Relaxed point defects in InGa3N4 (Pmn21)

Each is one defect in a periodic cell, named by the atoms that it adds and removes. Nearby atoms may have rearranged, and its site needn't be the most stable one. Unless it was free, the lattice is the bulk crystal's, which may come from another functional.

N in place of one Ga atom (Ga23In8N33, charge -4), loosely relaxed in r2SCAN:
64
Lattice="6.5456 5.6638 -5.3133 6.5456 -5.6638 -5.3133 -6.5456 5.6638 -5.3133" pbc="T T T"
N 4.761 3.663 -13.976
N 8.182 3.721 -13.955
In 6.496 5.072 -13.339
N 1.504 1.961 -11.45
N 3.262 4.581 -11.355
N 4.948 1.937 -11.33
N 8.043 1.925 -11.337
N 1.507 7.606 -11.291
N 6.521 4.734 -11.09
Ga 1.563 3.789 -10.816
Ga 4.89 3.748 -10.653
In 9.79 0.916 -10.596
Ga 6.486 1.015 -10.609
Ga 8.127 3.738 -10.616
In 3.268 6.59 -10.627
Ga 1.588 9.436 -10.594
Ga 0.013 1.049 -10.505
In 3.157 1.027 -10.413
N 1.715 3.783 -8.85
N 6.636 1.18 -8.677
N 0.804 1.643 -8.675
N 1.953 2.368 -8.681
N -1.774 3.628 -8.658
N 4.759 3.694 -8.682
N 8.29 3.707 -8.665
N 8.19 -1.899 -8.618
N 3.951 0.448 -8.567
N -0.046 6.684 -8.65
N 9.767 0.889 -8.454
N 3.208 6.525 -8.45
In 6.341 -0.86 -8.076
Ga 3.27 -1.156 -7.955
Ga 9.792 -1.005 -7.991
Ga -1.454 1.717 -8.003
Ga 4.937 1.894 -7.96
Ga 3.227 4.628 -7.965
In 6.531 4.671 -7.953
Ga -1.694 7.541 -7.964
Ga 1.564 7.56 -7.967
Ga 8.225 1.91 -7.939
In -0.03 4.609 -7.934
Ga -3.279 4.654 -7.949
N 4.976 -3.74 -6.005
N 3.228 -1.161 -6
N -1.567 1.948 -6.015
N 5.006 1.965 -6.011
N -3.338 4.604 -5.994
N 3.228 4.551 -6.012
N 6.444 -0.885 -5.883
N 1.481 1.953 -5.782
N -0.067 4.765 -5.757
N 6.51 4.76 -5.8
In 3.21 0.924 -5.452
Ga 4.87 -1.938 -5.291
Ga -0.025 0.992 -5.291
Ga 6.504 0.984 -5.293
Ga -1.717 3.743 -5.298
Ga 1.579 3.73 -5.266
Ga 4.885 3.756 -5.27
N -1.78 3.493 -3.375
N -0.037 0.999 -3.323
N 3.271 0.86 -3.214
Ga 1.619 1.881 -2.744
Ga -1.651 1.78 -2.62

N in place of one Ga atom (Ga23In8N33, charge +3, atomic moments summing to 0.7 μB), loosely relaxed in r2SCAN:
64
Lattice="6.5456 5.6638 -5.3133 6.5456 -5.6638 -5.3133 -6.5456 5.6638 -5.3133" pbc="T T T"
N 4.774 3.722 -13.986
N 8.295 3.723 -13.986
In 6.534 4.698 -13.391
N 4.964 1.922 -11.32
N 8.107 1.922 -11.322
N 3.24 4.524 -11.329
N 1.552 7.557 -11.333
N 6.535 4.757 -11.213
N 1.175 1.875 -11.146
In 3.231 0.886 -10.618
In 9.84 0.885 -10.619
Ga 6.536 0.998 -10.611
Ga 4.906 3.738 -10.642
Ga 8.164 3.737 -10.643
Ga 1.602 3.888 -10.569
In 3.301 6.57 -10.615
Ga -0.01 6.683 -10.613
Ga 1.696 9.342 -10.607
N -0.01 1.606 -10.493
N -0.009 1.314 -9.153
N 4.815 -1.977 -8.656
N 8.255 -1.978 -8.655
N 6.536 1.111 -8.668
N 4.792 3.708 -8.695
N 8.279 3.708 -8.696
N -1.744 3.762 -8.662
N 1.721 3.763 -8.663
N -0.011 6.781 -8.664
N 3.266 0.885 -8.477
N 9.806 0.884 -8.478
N 3.311 6.588 -8.398
Ga 3.284 -1.016 -7.965
Ga 9.787 -1.016 -7.965
In 6.535 -0.899 -7.997
Ga 4.9 1.903 -7.977
Ga 8.173 1.903 -7.976
Ga -1.741 1.955 -8.021
Ga 1.722 1.958 -8.02
Ga 3.292 4.665 -7.955
In 6.536 4.702 -7.999
Ga 1.638 7.571 -7.951
In -0.011 4.777 -7.918
Ga -1.66 7.569 -7.949
N -1.527 1.928 -6.09
N 1.506 1.928 -6.089
N 3.284 -1.14 -6.016
N 4.973 1.893 -6.02
N -3.279 4.547 -6.009
N 3.256 4.546 -6.01
N 6.534 4.429 -5.87
N 5.351 -3.789 -5.832
N 6.534 -0.89 -5.822
N -0.011 4.753 -5.769
Ga -0.011 0.971 -5.366
Ga 4.921 -1.777 -5.254
In 3.223 0.906 -5.301
Ga -1.627 3.737 -5.313
Ga 1.604 3.737 -5.313
Ga 4.827 3.678 -5.294
N -0.011 1.045 -3.4
N 3.213 0.923 -3.084
Ga -1.574 1.891 -2.688
Ga 1.551 1.89 -2.688
Ga 3.231 -0.999 -2.64

N in place of one Ga atom (Ga23In8N33, charge +1, atomic moments summing to 0.8 μB), loosely relaxed in r2SCAN:
64
Lattice="6.5456 5.6638 -5.3133 6.5456 -5.6638 -5.3133 -6.5456 5.6638 -5.3133" pbc="T T T"
N 4.765 3.698 -13.996
N 8.306 3.699 -13.998
In 6.535 4.79 -13.583
N 4.954 1.903 -11.31
N 8.116 1.904 -11.313
N 3.25 4.518 -11.328
N 6.536 4.751 -11.291
N 1.57 7.529 -11.343
N 1.205 1.938 -11.146
Ga 4.93 3.741 -10.659
Ga 8.143 3.741 -10.66
In 3.175 0.874 -10.637
In 9.894 0.874 -10.638
Ga 6.536 0.987 -10.611
Ga 1.599 3.854 -10.579
In 3.305 6.563 -10.612
Ga 1.621 9.342 -10.642
N -0.01 1.577 -10.495
N -0.011 1.34 -9.091
N 6.535 1.102 -8.668
N 4.815 3.713 -8.7
N 8.255 3.714 -8.7
N -1.758 3.782 -8.659
N 1.736 3.782 -8.659
N -0.011 6.782 -8.662
N 4.819 -1.985 -8.649
N 8.252 -1.984 -8.646
N 3.246 0.887 -8.486
N 9.822 0.887 -8.486
N 3.318 6.585 -8.394
Ga 3.27 -1.023 -7.971
Ga 9.802 -1.022 -7.969
In 6.534 -0.905 -7.978
Ga 4.887 1.9 -7.984
Ga 8.181 1.902 -7.983
Ga -1.706 1.967 -8.031
Ga 1.684 1.968 -8.028
Ga 3.305 4.662 -7.953
In -0.011 4.774 -7.928
Ga -1.662 7.578 -7.946
Ga 1.64 7.579 -7.949
In 6.535 4.696 -7.843
N -1.521 1.925 -6.087
N 1.498 1.924 -6.084
N 3.276 -1.145 -6.017
N 4.955 1.864 -6.03
N -3.287 4.526 -6.01
N 3.267 4.525 -6.008
N 5.319 -3.726 -5.832
N 6.535 -0.876 -5.808
N -0.009 4.742 -5.772
N 6.535 4.579 -5.734
Ga -0.012 0.942 -5.363
Ga 4.925 -1.811 -5.266
In 3.219 0.898 -5.3
Ga 6.536 1.02 -5.31
Ga -1.636 3.73 -5.31
Ga 1.616 3.729 -5.307
Ga 4.904 3.676 -5.326
N -0.011 1.025 -3.392
N 3.206 0.922 -3.081
Ga 3.219 -1.001 -2.641
Ga -1.561 1.879 -2.645
Ga 1.539 1.879 -2.646

N in place of one Ga atom (Ga23In8N33, charge -1, atomic moments summing to 0.7 μB), loosely relaxed in r2SCAN:
64
Lattice="6.5456 5.6638 -5.3133 6.5456 -5.6638 -5.3133 -6.5456 5.6638 -5.3133" pbc="T T T"
N 8.28 3.717 -13.987
N 4.864 3.799 -13.951
Ga 3.274 4.68 -13.264
In 6.634 4.906 -13.297
N 1.559 1.928 -11.393
N 4.996 1.955 -11.347
N 8.069 1.952 -11.335
N 3.24 4.56 -11.302
N 1.55 7.612 -11.318
N 6.523 4.773 -11.131
Ga 1.567 3.735 -10.73
In 9.785 0.896 -10.642
Ga 6.525 1.023 -10.606
Ga 4.902 3.748 -10.644
Ga 8.157 3.764 -10.622
In 3.271 6.578 -10.6
Ga -0.001 6.662 -10.625
Ga 1.637 9.429 -10.624
In 3.259 0.947 -10.505
N 6.692 1.125 -8.668
N 0.126 1.406 -8.727
N 1.506 3.471 -8.72
N 4.766 3.67 -8.685
N 8.275 3.736 -8.669
N -1.796 3.769 -8.679
N -0.005 6.748 -8.67
N 8.265 -1.903 -8.627
N 3.815 0.589 -8.547
N 9.901 0.916 -8.469
N 1.407 2.057 -8.483
N 3.194 6.428 -8.436
Ga 3.332 -1.1 -7.961
In 6.445 -0.907 -8.039
Ga 5.011 1.87 -7.96
Ga 8.273 1.925 -7.956
Ga 3.174 4.473 -7.952
In 6.51 4.688 -7.955
Ga -1.644 7.604 -7.977
Ga 1.615 7.563 -7.963
Ga -1.632 1.998 -7.945
In -0.069 4.74 -7.924
N 4.978 -3.73 -6.007
N 3.25 -1.125 -6.011
N -1.558 1.939 -6.013
N 5.045 1.979 -6.006
N 3.239 4.524 -6.004
N -3.298 4.588 -6.03
N 1.475 1.966 -5.908
N 6.5 -0.898 -5.842
N -0.037 4.775 -5.764
N 6.533 4.779 -5.768
In 3.222 0.965 -5.478
Ga 6.558 -4.626 -5.39
Ga 4.879 -1.902 -5.309
Ga 0.002 1.016 -5.281
Ga 1.59 3.721 -5.272
Ga -1.678 3.753 -5.299
Ga 4.903 3.762 -5.277
N -1.743 3.527 -3.371
N -0.01 1.029 -3.315
N 3.294 0.951 -3.228
Ga 3.238 -0.92 -2.666
Ga 1.652 1.905 -2.718
Ga -1.665 1.781 -2.638

N in place of one Ga atom (Ga23In8N33, charge -3, atomic moments summing to 0.7 μB), loosely relaxed in r2SCAN:
64
Lattice="6.5456 5.6638 -5.3133 6.5456 -5.6638 -5.3133 -6.5456 5.6638 -5.3133" pbc="T T T"
N 4.766 3.663 -13.979
N 8.189 3.734 -13.942
In 6.468 5.034 -13.298
N 1.574 1.981 -11.483
N 4.965 1.934 -11.327
N 8.055 1.921 -11.324
N 3.273 4.586 -11.343
N 1.515 7.61 -11.29
N 6.533 4.724 -11.049
Ga 1.583 3.796 -10.795
In 9.795 0.899 -10.604
Ga 6.5 1.007 -10.601
Ga 4.901 3.74 -10.641
Ga 8.144 3.731 -10.601
Ga -0.029 6.647 -10.601
In 3.269 6.595 -10.611
Ga 1.599 9.434 -10.579
In 3.189 0.997 -10.442
N 0.536 1.696 -8.9
N 1.656 3.77 -8.812
N 6.648 1.143 -8.664
N 1.719 2.317 -8.72
N 4.752 3.668 -8.674
N 8.223 -1.898 -8.637
N -1.787 3.646 -8.635
N 8.284 3.699 -8.648
N -0.035 6.711 -8.647
N 3.858 0.513 -8.537
N 9.811 0.901 -8.454
N 3.208 6.509 -8.44
In 6.396 -0.892 -8.054
Ga 9.812 -0.999 -7.986
Ga 4.961 1.869 -7.951
Ga 3.218 4.597 -7.959
In 6.518 4.668 -7.976
Ga -1.691 7.545 -7.962
Ga 1.574 7.573 -7.954
Ga 3.274 -1.131 -7.943
Ga -1.472 1.759 -7.949
Ga 8.237 1.903 -7.936
Ga -3.291 4.664 -7.941
In -0.066 4.668 -7.932
N 4.993 -3.751 -5.997
N 3.246 -1.17 -5.987
N -1.559 1.956 -5.983
N 5.026 1.964 -6.008
N 3.235 4.539 -6.011
N -3.331 4.595 -5.986
N 6.465 -0.896 -5.863
N 1.483 1.941 -5.817
N -0.057 4.761 -5.764
N 6.52 4.774 -5.795
In 3.225 0.923 -5.461
Ga 6.616 -4.614 -5.38
Ga 4.883 -1.943 -5.268
Ga -0.013 0.985 -5.279
Ga 1.587 3.717 -5.28
Ga -1.707 3.751 -5.28
Ga 4.889 3.751 -5.27
N -1.77 3.523 -3.352
N -0.025 1.015 -3.307
N 3.282 0.857 -3.222
Ga 1.658 1.89 -2.77
Ga -1.657 1.79 -2.627

N in place of one In atom (Ga24In7N33, charge +2), loosely relaxed in r2SCAN:
64
Lattice="6.5456 5.6638 -5.3133 6.5456 -5.6638 -5.3133 -6.5456 5.6638 -5.3133" pbc="T T T"
N 4.85 3.637 -13.979
N 8.235 3.637 -13.979
Ga 3.315 4.658 -13.267
In 6.543 4.69 -13.239
N 1.529 1.968 -11.289
N 5.006 1.952 -11.336
N 8.079 1.952 -11.336
N 3.26 4.58 -11.298
N 1.534 7.608 -11.295
N 6.542 4.762 -11.062
Ga 1.56 3.816 -10.787
In 3.268 0.94 -10.592
In 9.817 0.94 -10.594
Ga 6.543 1.003 -10.63
Ga 4.893 3.754 -10.604
Ga 8.192 3.754 -10.605
In 3.293 6.615 -10.633
Ga 1.621 9.422 -10.62
N 4.732 -1.948 -8.653
N 8.353 -1.947 -8.651
N -0.003 1.053 -8.671
N 4.676 3.74 -8.657
N 8.409 3.74 -8.658
N 6.543 1.245 -8.649
N -1.203 4.07 -8.628
N 1.199 4.07 -8.627
N -0.003 6.141 -8.609
N -0.003 4.762 -8.529
N 3.303 6.587 -8.467
N 3.194 0.96 -8.429
N 9.891 0.96 -8.43
In 6.542 -0.874 -8.258
Ga 3.225 -1.007 -7.954
In 6.542 4.716 -8.003
Ga -1.535 1.901 -7.918
Ga 1.53 1.9 -7.917
Ga 4.868 1.94 -7.944
Ga 8.218 1.94 -7.944
Ga -3.214 4.763 -7.918
Ga 3.207 4.763 -7.918
Ga -1.723 7.506 -7.925
Ga 1.714 7.504 -7.926
N 5.011 -3.695 -5.975
N 3.279 -1.084 -5.985
N 6.543 -0.886 -6.026
N 5.006 1.944 -5.982
N -1.521 1.977 -6.012
N 1.515 1.977 -6.011
N -3.272 4.576 -6.005
N 3.266 4.576 -6.004
N 6.543 4.761 -5.823
Ga 4.98 -1.848 -5.473
Ga 6.543 0.936 -5.481
N -0.003 4.786 -5.477
Ga 6.543 -4.674 -5.313
Ga -0.003 1.017 -5.274
In 3.246 0.951 -5.32
Ga -1.61 3.794 -5.315
Ga 1.604 3.794 -5.314
Ga 4.919 3.758 -5.307
N -0.003 1.107 -3.327
N 3.236 0.923 -3.154
Ga -1.629 1.938 -2.634
Ga 1.623 1.938 -2.634

N in place of one In atom (Ga24In7N33, charge -2), loosely relaxed in r2SCAN:
64
Lattice="6.5456 5.6638 -5.3133 6.5456 -5.6638 -5.3133 -6.5456 5.6638 -5.3133" pbc="T T T"
N 8.213 3.595 -13.978
N 4.852 3.698 -13.984
Ga 3.336 4.706 -13.275
In 6.557 4.747 -13.267
N 8.057 1.928 -11.361
N 1.538 1.945 -11.336
N 5.004 1.962 -11.333
N 3.313 4.599 -11.334
N 1.523 7.593 -11.296
N 6.566 4.777 -11.094
In 3.271 0.934 -10.607
In 9.811 0.932 -10.632
Ga 0.011 1.01 -10.624
Ga 6.53 0.989 -10.622
Ga 8.195 3.737 -10.62
Ga 1.638 3.778 -10.614
Ga 4.919 3.763 -10.61
In 3.308 6.618 -10.637
Ga 1.627 9.405 -10.616
N 4.734 -1.996 -8.663
N 8.398 -1.94 -8.658
N 0.03 1.1 -8.675
N 1.801 3.689 -8.739
N 4.839 3.732 -8.662
N 8.363 3.746 -8.667
N -1.547 4.051 -8.722
N -0.253 6.403 -8.686
N 6.572 1.217 -8.648
N 9.901 1.005 -8.456
N 3.279 6.533 -8.464
N 3.279 0.857 -8.44
In 6.561 -0.91 -8.208
Ga 3.229 -1.07 -7.961
Ga 4.913 1.918 -7.956
Ga 1.65 1.985 -7.995
Ga -1.508 2.097 -8.001
Ga 3.231 4.629 -7.992
In 6.584 4.749 -7.996
Ga -3.191 4.759 -7.958
N -0.791 5.194 -7.957
Ga 1.55 7.373 -8
Ga -1.708 7.51 -7.964
Ga 8.216 1.943 -7.942
N -1.511 1.999 -6.052
N 5.011 -3.699 -5.985
N 3.275 -1.112 -6.011
N 6.595 -0.926 -5.996
N 5.014 1.938 -6.004
N 1.539 1.967 -6.036
N -3.282 4.564 -6.009
N 3.299 4.57 -6.018
N 6.557 4.766 -5.816
Ga 5.001 -1.838 -5.367
In 3.254 0.927 -5.339
Ga 6.528 0.89 -5.348
Ga 0.009 1.04 -5.315
Ga -1.604 3.801 -5.321
Ga 1.646 3.777 -5.319
Ga 4.928 3.751 -5.309
N 0.026 4.764 -5.272
N -0.016 1.131 -3.356
N 3.19 0.946 -3.181
Ga -1.671 1.903 -2.63
Ga 1.628 1.955 -2.646

N in place of one In atom (Ga24In7N33, charge -4), loosely relaxed in r2SCAN:
64
Lattice="6.5456 5.6638 -5.3133 6.5456 -5.6638 -5.3133 -6.5456 5.6638 -5.3133" pbc="T T T"
N 4.796 3.717 -13.972
N 8.327 3.786 -13.997
In 6.552 4.679 -13.255
Ga 3.252 4.658 -13.242
Ga 6.467 0.828 -11.384
N 8.102 1.951 -11.429
N 1.604 7.646 -11.37
N 1.489 1.933 -11.293
N 3.251 4.565 -11.298
N 4.861 1.99 -11.233
N 6.527 4.732 -11.087
In 9.789 0.925 -10.612
Ga -0.019 0.98 -10.582
Ga 8.173 3.71 -10.606
Ga 1.544 3.79 -10.554
In 3.269 6.577 -10.607
Ga 1.654 9.415 -10.628
In 3.214 0.926 -10.524
Ga 4.87 3.741 -10.532
N 0.556 6.615 -8.937
N 4.761 -2 -8.666
N -1.83 3.606 -8.737
N 1.816 3.628 -8.703
N 8.297 3.746 -8.671
N 8.336 -2.001 -8.65
N 0.001 1.038 -8.635
N 6.555 1.205 -8.578
N 4.81 3.754 -8.596
N 9.813 0.863 -8.457
N 3.428 6.545 -8.454
N 3.293 0.891 -8.375
In 6.547 -0.855 -8.255
Ga 1.84 7.606 -8.054
Ga -1.627 1.934 -7.983
Ga 1.615 1.949 -7.954
Ga 8.193 1.925 -7.993
Ga 3.191 4.65 -7.968
Ga -3.164 4.662 -7.985
In 6.564 4.732 -7.958
N -0.505 6.39 -7.958
Ga 3.312 -0.991 -7.925
Ga 4.937 1.919 -7.939
Ga -1.882 7.599 -7.886
N 5.01 -3.752 -5.992
N 3.263 -1.124 -5.993
N 6.52 -0.951 -5.98
N -1.533 1.92 -6.022
N 1.529 1.915 -6.003
N 5.009 1.928 -5.957
N -3.258 4.585 -6.013
N 3.266 4.552 -5.997
N 6.544 4.741 -5.784
Ga 6.622 0.927 -5.412
N 0.01 4.724 -5.378
Ga 4.959 -1.907 -5.27
In 3.27 0.898 -5.301
Ga -0.006 0.987 -5.301
Ga -1.619 3.743 -5.335
Ga 1.623 3.732 -5.314
Ga 4.909 3.731 -5.291
N 0.001 1.089 -3.352
N 3.119 0.886 -3.151
Ga -1.586 1.91 -2.614
Ga 1.586 1.909 -2.604

N in place of one In atom (Ga24In7N33, charge -6), loosely relaxed in r2SCAN:
64
Lattice="6.5456 5.6638 -5.3133 6.5456 -5.6638 -5.3133 -6.5456 5.6638 -5.3133" pbc="T T T"
N 4.825 3.707 -13.962
N 8.268 3.661 -13.986
In 6.568 4.662 -13.258
N 1.506 1.869 -11.39
N 5.024 1.91 -11.374
N 3.265 4.506 -11.413
N 1.552 7.575 -11.386
N 8.041 2.275 -11.298
N 6.486 4.855 -11.101
In 9.657 0.823 -10.753
Ga 6.659 0.865 -10.837
Ga 1.592 3.708 -10.68
In 3.251 6.503 -10.671
In 3.284 0.911 -10.634
Ga 4.899 3.722 -10.635
Ga 8.173 3.929 -10.556
Ga 1.627 9.36 -10.605
N 1.856 3.546 -8.862
N -0.041 6.957 -8.851
N 8.319 -1.979 -8.75
N -0.032 1.026 -8.686
N 6.57 1.183 -8.732
N -1.793 3.678 -8.732
N 4.761 3.733 -8.704
N 4.644 -2.062 -8.565
N 8.26 3.803 -8.623
N 3.315 6.526 -8.561
N 3.276 0.847 -8.47
N 9.785 0.888 -8.532
In 6.484 -0.939 -8.245
Ga 9.804 -1.019 -8.052
Ga -1.662 1.942 -8.043
Ga 1.598 1.922 -8.045
Ga 4.919 1.92 -8.032
Ga 8.179 1.935 -8.029
Ga -3.207 4.663 -7.992
In 6.466 4.738 -7.979
Ga -1.605 7.514 -8.015
Ga 3.202 -1.045 -7.911
Ga 3.007 4.68 -7.87
Ga 1.558 7.307 -7.873
N 1.492 5.58 -6.725
N -1.613 1.927 -6.075
N 5.071 1.874 -6.094
N 1.475 2.007 -6.088
N 4.958 -3.778 -6.001
N 3.274 -0.976 -5.969
N 6.541 -0.969 -5.979
N 3.515 4.356 -5.974
N -3.338 4.555 -6.03
N 6.594 4.724 -5.815
Ga 1.511 3.956 -5.549
In 3.256 1.073 -5.364
Ga 6.509 -4.71 -5.319
Ga 4.914 -1.903 -5.301
Ga 6.561 0.895 -5.349
Ga -0.05 1.085 -5.341
Ga 5.049 3.642 -5.273
Ga -1.802 3.676 -5.242
N -0.281 4.659 -5.147
N -0.015 1.115 -3.38
N 3.261 0.91 -3.188
Ga 1.639 1.922 -2.705
Ga -1.695 1.846 -2.629

N in place of one In atom (Ga24In7N33, charge +3, atomic moments summing to 0.7 μB), loosely relaxed in r2SCAN:
64
Lattice="6.5456 5.6638 -5.3133 6.5456 -5.6638 -5.3133 -6.5456 5.6638 -5.3133" pbc="T T T"
N 4.848 3.636 -13.984
N 8.236 3.635 -13.985
Ga 3.32 4.661 -13.272
In 6.542 4.699 -13.241
N 5.003 1.946 -11.34
N 8.083 1.945 -11.341
N 1.528 1.971 -11.293
N 3.26 4.578 -11.304
N 1.535 7.606 -11.298
N 6.543 4.761 -11.058
Ga 1.573 3.809 -10.772
In 3.261 0.941 -10.599
In 9.824 0.941 -10.599
Ga 6.543 1.073 -10.613
Ga 4.89 3.756 -10.614
Ga 8.196 3.756 -10.615
In 3.298 6.611 -10.645
Ga 1.612 9.425 -10.628
N 4.765 -1.922 -8.661
N 8.321 -1.923 -8.661
N -0.003 1.057 -8.683
N 6.543 1.196 -8.659
N 4.678 3.728 -8.665
N 8.408 3.727 -8.666
N -1.203 4.07 -8.595
N 1.2 4.069 -8.593
N -0.002 6.139 -8.58
N -0.003 4.76 -8.497
N 3.306 6.592 -8.481
N 3.192 0.96 -8.433
N 9.893 0.96 -8.433
In 6.543 -0.88 -8.128
Ga 3.218 -1.002 -7.96
In 6.543 4.722 -8.012
Ga -1.528 1.92 -7.935
Ga 1.522 1.922 -7.935
Ga 4.861 1.931 -7.945
Ga 8.224 1.931 -7.945
Ga -3.213 4.765 -7.93
Ga 3.206 4.765 -7.93
Ga -1.71 7.494 -7.939
Ga 1.703 7.493 -7.94
N 5.012 -3.693 -5.98
N 3.28 -1.086 -5.993
N 6.543 -0.884 -5.965
N 5.004 1.942 -5.985
N -1.516 1.982 -6.02
N 1.51 1.982 -6.019
N -3.272 4.578 -6.009
N 3.266 4.578 -6.008
N 6.542 4.76 -5.833
Ga 4.967 -1.854 -5.46
Ga 6.542 0.953 -5.459
N -0.003 4.786 -5.527
Ga 6.543 -4.68 -5.322
In 3.241 0.946 -5.333
Ga -0.003 1.018 -5.279
Ga -1.674 3.755 -5.293
Ga 1.668 3.755 -5.293
Ga 4.927 3.761 -5.314
N -0.003 1.116 -3.332
N 3.234 0.928 -3.168
Ga -1.629 1.935 -2.634
Ga 1.623 1.935 -2.634

N in place of one In atom (Ga24In7N33, charge +1, atomic moments summing to 0.8 μB), loosely relaxed in r2SCAN:
64
Lattice="6.5456 5.6638 -5.3133 6.5456 -5.6638 -5.3133 -6.5456 5.6638 -5.3133" pbc="T T T"
N 4.864 3.628 -13.975
N 8.221 3.628 -13.976
Ga 3.323 4.65 -13.264
In 6.543 4.717 -13.235
N 5.011 1.947 -11.336
N 8.074 1.947 -11.336
N 1.533 1.97 -11.289
N 3.261 4.579 -11.3
N 1.529 7.603 -11.294
N 6.543 4.766 -11.05
Ga 1.552 3.823 -10.732
In 3.27 0.937 -10.603
In 9.815 0.937 -10.603
Ga 6.543 1.007 -10.622
Ga 4.887 3.75 -10.609
Ga 8.198 3.751 -10.61
In 3.3 6.616 -10.642
Ga 1.621 9.419 -10.623
N 4.734 -1.943 -8.658
N 8.35 -1.943 -8.657
N -0.003 1.071 -8.676
N 6.543 1.235 -8.657
N 4.67 3.737 -8.657
N 8.416 3.737 -8.658
N -1.25 4.039 -8.667
N 1.244 4.039 -8.667
N -0.003 6.188 -8.66
N 3.285 6.579 -8.472
N 3.189 0.966 -8.431
N 9.897 0.966 -8.431
N -0.003 4.754 -8.435
In 6.542 -0.88 -8.212
Ga 3.216 -1.014 -7.952
In 6.543 4.724 -8.008
Ga 4.873 1.934 -7.938
Ga 8.214 1.934 -7.938
Ga -1.528 1.977 -7.941
Ga 1.523 1.977 -7.941
Ga -3.161 4.74 -7.931
Ga 3.155 4.74 -7.931
Ga -1.657 7.461 -7.945
Ga 1.651 7.461 -7.944
N 5.007 -3.694 -5.975
N 3.278 -1.085 -5.988
N 6.543 -0.889 -6.029
N 5.011 1.939 -5.98
N -1.519 1.987 -6.017
N 1.513 1.987 -6.016
N -3.267 4.571 -6.001
N 3.261 4.571 -6.001
N 6.543 4.76 -5.827
N -0.003 4.788 -5.528
Ga 4.988 -1.841 -5.419
Ga 6.543 0.919 -5.413
Ga 6.543 -4.672 -5.319
Ga -0.004 1.031 -5.278
In 3.24 0.953 -5.328
Ga -1.612 3.794 -5.302
Ga 1.606 3.793 -5.302
Ga 4.918 3.755 -5.31
N -0.004 1.119 -3.324
N 3.254 0.916 -3.158
Ga -1.649 1.938 -2.625
Ga 1.642 1.938 -2.625

N in place of one In atom (Ga24In7N33, charge -1, atomic moments summing to 0.8 μB), loosely relaxed in r2SCAN:
64
Lattice="6.5456 5.6638 -5.3133 6.5456 -5.6638 -5.3133 -6.5456 5.6638 -5.3133" pbc="T T T"
N 8.207 3.605 -13.97
N 4.86 3.689 -13.992
Ga 3.333 4.695 -13.277
In 6.549 4.762 -13.265
N 1.531 1.946 -11.337
N 5 1.95 -11.336
N 8.049 1.929 -11.348
N 3.312 4.593 -11.339
N 1.521 7.595 -11.287
N 6.562 4.776 -11.092
In 3.256 0.942 -10.596
In 9.807 0.932 -10.627
Ga 0.004 1.015 -10.626
Ga 6.525 0.997 -10.603
Ga 8.19 3.741 -10.625
Ga 1.639 3.774 -10.625
Ga 4.916 3.76 -10.61
In 3.3 6.606 -10.634
Ga 1.621 9.41 -10.61
N 8.393 -1.943 -8.669
N 0.01 1.12 -8.674
N 1.795 3.688 -8.747
N 4.833 3.734 -8.662
N 8.374 3.734 -8.671
N -1.487 4.147 -8.703
N -0.227 6.357 -8.699
N 4.726 -1.996 -8.646
N 6.565 1.218 -8.637
N 9.9 1.006 -8.452
N 3.249 6.541 -8.461
N 3.263 0.858 -8.434
In 6.557 -0.914 -8.217
N -0.443 5.014 -8.13
Ga 4.899 1.919 -7.954
Ga 1.642 1.986 -7.99
Ga -1.525 2.072 -7.973
Ga 3.223 4.632 -7.99
In 6.579 4.746 -7.993
Ga 1.559 7.406 -7.971
Ga -1.712 7.539 -7.961
Ga 3.227 -1.062 -7.95
Ga 8.211 1.935 -7.935
Ga -3.239 4.75 -7.947
N 5.003 -3.688 -5.973
N 3.271 -1.102 -5.997
N 6.6 -0.923 -6.003
N 5.002 1.942 -6.003
N -1.523 1.999 -6.037
N 1.528 1.97 -6.031
N -3.281 4.569 -6.004
N 3.289 4.575 -6.019
N 6.554 4.771 -5.813
Ga 4.999 -1.82 -5.394
Ga 6.518 0.898 -5.394
In 3.244 0.937 -5.333
Ga 0.004 1.039 -5.308
Ga -1.622 3.791 -5.291
Ga 1.628 3.784 -5.328
Ga 4.922 3.759 -5.32
N 0.001 4.771 -5.297
N -0.024 1.126 -3.35
N 3.208 0.939 -3.162
Ga -1.68 1.905 -2.622
Ga 1.622 1.956 -2.642

N in place of one In atom (Ga24In7N33, charge -3, atomic moments summing to 0.7 μB), loosely relaxed in r2SCAN:
64
Lattice="6.5456 5.6638 -5.3133 6.5456 -5.6638 -5.3133 -6.5456 5.6638 -5.3133" pbc="T T T"
N 4.807 3.66 -13.971
N 8.306 3.73 -14.002
Ga 3.268 4.644 -13.254
In 6.546 4.678 -13.261
N 8.131 1.962 -11.387
N 1.56 7.619 -11.373
N 1.5 1.929 -11.309
N 3.257 4.573 -11.309
N 4.865 2.006 -11.233
N 6.533 4.74 -11.094
Ga 6.5 0.92 -11.043
In 9.818 0.911 -10.607
Ga -0.015 0.981 -10.591
Ga 8.183 3.734 -10.602
Ga 1.572 3.774 -10.579
In 3.277 6.589 -10.637
Ga 1.644 9.407 -10.638
In 3.211 0.907 -10.542
Ga 4.871 3.773 -10.543
N 6.549 1.198 -8.754
N 0.455 6.65 -8.839
N 4.752 -2 -8.668
N 8.342 -2 -8.657
N -1.774 3.668 -8.72
N 1.777 3.673 -8.707
N 8.291 3.731 -8.666
N 0.001 1.037 -8.646
N 4.811 3.743 -8.609
N 9.826 0.869 -8.454
N 3.417 6.53 -8.477
N 3.277 0.887 -8.396
In 6.546 -0.877 -8.245
Ga 4.935 1.908 -7.982
Ga 8.18 1.907 -8.013
Ga -1.613 1.959 -7.991
Ga 1.605 1.967 -7.973
Ga -3.191 4.642 -7.988
Ga 3.2 4.64 -7.972
In 6.56 4.733 -7.964
Ga 1.871 7.581 -7.993
Ga 3.293 -1.008 -7.937
N -0.425 6.417 -7.838
Ga -1.919 7.558 -7.85
N 5.015 -3.741 -6.001
N 3.266 -1.116 -6.001
N 6.536 -0.928 -5.976
N -1.533 1.926 -6.034
N 1.529 1.926 -6.02
N 5.022 1.92 -5.997
N 3.273 4.545 -6.001
N -3.268 4.568 -6.017
N 6.541 4.739 -5.787
Ga 6.588 0.928 -5.396
N 0.001 4.714 -5.374
Ga 4.955 -1.9 -5.278
In 3.262 0.908 -5.33
Ga -0.004 0.997 -5.312
Ga -1.619 3.742 -5.336
Ga 1.618 3.739 -5.321
Ga 4.909 3.724 -5.301
N -0.001 1.088 -3.362
N 3.127 0.867 -3.172
Ga -1.592 1.903 -2.627
Ga 1.588 1.904 -2.624
